Relaxed structures: P-3m1 SnS2(0001) on P-3m1 HfS2(0001)

7 cells of SnS2(0001) on 7 of HfS2(0001), with [5-1-40] along [5-4-10]; the film is strained by −0.9% and −0.9% in the plane and +1.0% along its normal. The learned potential PET-MAD placed the film on the substrate, for up to three pairs of terminations. DFT then relaxed up to 6 Å on each side of the interface, with the rest of the substrate held and the rest of the film rigid, and the same atoms of each slab alone.

The interface (28 Hf, 112 S and 28 Sn atoms), relaxed in r2SCAN+rVV10:
168
Lattice="-1.8149 9.4306 0 -7.2596 -6.287 0 0 0 60.48" pbc="T T F"
S -7.261 -2.104 7.906
S -3.632 -2.104 7.906
S -5.446 1.04 7.906
S -1.817 1.04 7.906
S -7.261 4.183 7.906
S -3.631 4.183 7.906
S -1.817 7.327 7.906
Hf -5.45 -3.157 9.341
Hf -7.265 -0.014 9.341
Hf -3.635 -0.014 9.341
Hf -5.45 3.13 9.341
Hf -1.82 3.13 9.341
Hf -3.635 6.273 9.341
Hf -1.82 9.417 9.341
S -7.263 -4.199 10.776
S -5.448 -1.055 10.776
S -1.818 -1.055 10.776
S -7.263 2.088 10.776
S -3.633 2.088 10.776
S -5.448 5.232 10.776
S -1.818 5.232 10.776
S -7.26 -2.096 13.787
S -3.63 -2.096 13.787
S -5.445 1.048 13.787
S -1.815 1.048 13.787
S -7.26 4.191 13.787
S -3.63 4.191 13.787
S -1.815 7.335 13.787
Hf -5.445 -3.143 15.223
Hf -7.26 0 15.223
Hf -3.63 0 15.223
Hf 0 0 15.223
Hf -5.445 3.143 15.223
Hf -1.815 3.144 15.223
Hf -3.63 6.287 15.223
S -7.26 -4.191 16.659
S -5.445 -1.048 16.659
S -1.815 -1.048 16.659
S -7.26 2.096 16.659
S -3.63 2.096 16.659
S -5.445 5.239 16.659
S -1.815 5.239 16.659
S -7.26 -2.096 19.672
S -3.63 -2.096 19.672
S -5.445 1.048 19.672
S -1.815 1.048 19.672
S -7.26 4.191 19.672
S -3.63 4.191 19.672
S -1.815 7.335 19.672
Hf -5.445 -3.143 21.108
Hf -7.26 0 21.108
Hf -3.63 0 21.108
Hf 0 0 21.108
Hf -5.445 3.143 21.108
Hf -1.815 3.144 21.108
Hf -3.63 6.287 21.108
S -7.26 -4.191 22.544
S -5.445 -1.048 22.544
S -1.815 -1.048 22.544
S -7.26 2.096 22.544
S -3.63 2.096 22.544
S -5.445 5.239 22.544
S -1.815 5.239 22.544
S -7.263 -2.077 25.547
S -3.628 -2.081 25.542
S -5.446 1.066 25.547
S -1.807 1.064 25.547
S -7.26 4.202 25.548
S -3.63 4.199 25.548
S -1.81 7.35 25.548
Hf -7.258 -6.274 26.988
Hf -5.448 -3.129 26.975
Hf -7.261 0.014 26.987
Hf -3.626 0.014 26.975
Hf -5.445 3.154 26.988
Hf -1.814 3.156 26.987
Hf -3.63 6.295 26.976
S -7.258 -4.17 28.421
S -5.437 -1.025 28.402
S -1.812 -1.041 28.404
S -7.259 2.112 28.428
S -3.624 2.11 28.421
S -5.453 5.258 28.404
S -1.817 5.253 28.421
S -6.201 -5.33 31.695
S -5.694 -1.744 31.717
S -2.332 -0.381 31.714
S -8.553 0.513 31.697
S -5.177 1.85 31.694
S -1.804 3.202 31.694
S -4.644 5.458 31.717
Sn -4.913 -3.685 33.19
Sn -7.772 -1.436 33.176
Sn -4.399 -0.086 33.189
Sn -1.018 1.263 33.174
Sn -7.247 2.154 33.167
Sn -3.876 3.5 33.172
Sn -3.356 7.1 33.191
S -6.475 0.209 34.65
S -5.951 3.796 34.648
S -6.993 -3.381 34.655
S -3.62 -2.033 34.661
S -3.096 1.563 34.652
S -2.579 5.145 34.654
S -2.058 8.747 34.65
S -6.214 -5.325 37.662
S -5.696 -1.732 37.662
S -2.325 -0.385 37.662
S -8.548 0.513 37.662
S -5.177 1.86 37.662
S -1.807 3.208 37.662
S -4.659 5.453 37.662
Sn -4.92 -3.677 39.139
Sn -7.772 -1.431 39.139
Sn -4.401 -0.084 39.139
Sn -1.031 1.263 39.139
Sn -7.253 2.161 39.139
Sn -3.883 3.509 39.139
Sn -3.364 7.101 39.139
S -6.997 -3.376 40.616
S -3.626 -2.029 40.616
S -6.478 0.216 40.616
S -3.107 1.563 40.616
S -5.959 3.809 40.616
S -2.589 5.156 40.616
S -2.07 8.748 40.616
S -6.214 -5.325 43.649
S -5.696 -1.732 43.649
S -2.325 -0.385 43.649
S -8.548 0.513 43.649
S -5.177 1.86 43.649
S -1.807 3.208 43.649
S -4.659 5.453 43.649
Sn -4.92 -3.677 45.126
Sn -7.772 -1.431 45.126
Sn -4.401 -0.084 45.126
Sn -1.031 1.263 45.126
Sn -7.253 2.161 45.126
Sn -3.883 3.509 45.126
Sn -3.364 7.101 45.126
S -6.997 -3.376 46.603
S -3.626 -2.029 46.603
S -6.478 0.216 46.603
S -3.107 1.563 46.603
S -5.959 3.809 46.603
S -2.589 5.156 46.603
S -2.07 8.748 46.603
S -6.215 -5.317 49.622
S -5.697 -1.724 49.622
S -2.326 -0.377 49.622
S -8.549 0.521 49.622
S -5.178 1.868 49.622
S -1.807 3.216 49.622
S -4.659 5.461 49.622
Sn -4.917 -3.668 51.097
Sn -7.769 -1.423 51.097
Sn -4.399 -0.076 51.097
Sn -1.028 1.272 51.097
Sn -7.251 2.17 51.097
Sn -3.88 3.517 51.097
Sn -3.362 7.11 51.097
S -6.993 -3.368 52.574
S -3.623 -2.021 52.574
S -6.475 0.224 52.574
S -3.104 1.571 52.574
S -5.956 3.817 52.574
S -2.586 5.164 52.574
S -2.067 8.757 52.574

The strained slab of P-3m1 SnS2(0001) alone (56 S and 28 Sn atoms), relaxed in r2SCAN+rVV10:
84
Lattice="-1.8149 9.4306 0 -7.2596 -6.287 0 0 0 34.56" pbc="T T F"
S -6.212 -5.324 6.841
S -5.695 -1.733 6.84
S -2.323 -0.384 6.842
S -8.545 0.516 6.841
S -5.175 1.86 6.841
S -1.804 3.206 6.841
S -4.656 5.452 6.84
Sn -4.915 -3.678 8.317
Sn -7.767 -1.431 8.317
Sn -4.397 -0.085 8.316
Sn -1.025 1.263 8.317
Sn -7.247 2.161 8.316
Sn -3.878 3.508 8.316
Sn -3.358 7.102 8.316
S -6.99 -3.378 9.791
S -3.618 -2.031 9.793
S -6.471 0.215 9.792
S -3.1 1.562 9.792
S -5.952 3.807 9.792
S -2.584 5.154 9.791
S -2.063 8.747 9.792
S -6.214 -5.325 12.808
S -5.696 -1.732 12.808
S -2.325 -0.385 12.808
S -8.548 0.513 12.808
S -5.177 1.86 12.808
S -1.807 3.208 12.808
S -4.659 5.453 12.808
Sn -4.92 -3.677 14.285
Sn -7.772 -1.431 14.285
Sn -4.401 -0.084 14.285
Sn -1.031 1.263 14.285
Sn -7.253 2.161 14.285
Sn -3.883 3.509 14.285
Sn -3.364 7.101 14.285
S -6.997 -3.376 15.762
S -3.626 -2.029 15.762
S -6.478 0.216 15.762
S -3.107 1.563 15.762
S -5.959 3.809 15.762
S -2.589 5.156 15.762
S -2.07 8.748 15.762
S -6.214 -5.325 18.795
S -5.696 -1.732 18.795
S -2.325 -0.385 18.795
S -8.548 0.513 18.795
S -5.177 1.86 18.795
S -1.807 3.208 18.795
S -4.659 5.453 18.795
Sn -4.92 -3.677 20.272
Sn -7.772 -1.431 20.272
Sn -4.401 -0.084 20.272
Sn -1.031 1.263 20.272
Sn -7.253 2.161 20.272
Sn -3.883 3.509 20.272
Sn -3.364 7.101 20.272
S -6.997 -3.376 21.749
S -3.626 -2.029 21.749
S -6.478 0.216 21.749
S -3.107 1.563 21.749
S -5.959 3.809 21.749
S -2.589 5.156 21.749
S -2.07 8.748 21.749
S -6.215 -5.317 24.768
S -5.697 -1.724 24.768
S -2.326 -0.377 24.768
S -8.549 0.521 24.768
S -5.178 1.868 24.768
S -1.807 3.216 24.768
S -4.659 5.461 24.768
Sn -4.917 -3.668 26.243
Sn -7.769 -1.423 26.243
Sn -4.399 -0.076 26.243
Sn -1.028 1.272 26.243
Sn -7.251 2.17 26.243
Sn -3.88 3.517 26.243
Sn -3.362 7.11 26.243
S -6.993 -3.368 27.72
S -3.623 -2.021 27.72
S -6.475 0.224 27.72
S -3.104 1.571 27.72
S -5.956 3.817 27.72
S -2.586 5.164 27.72
S -2.067 8.757 27.72
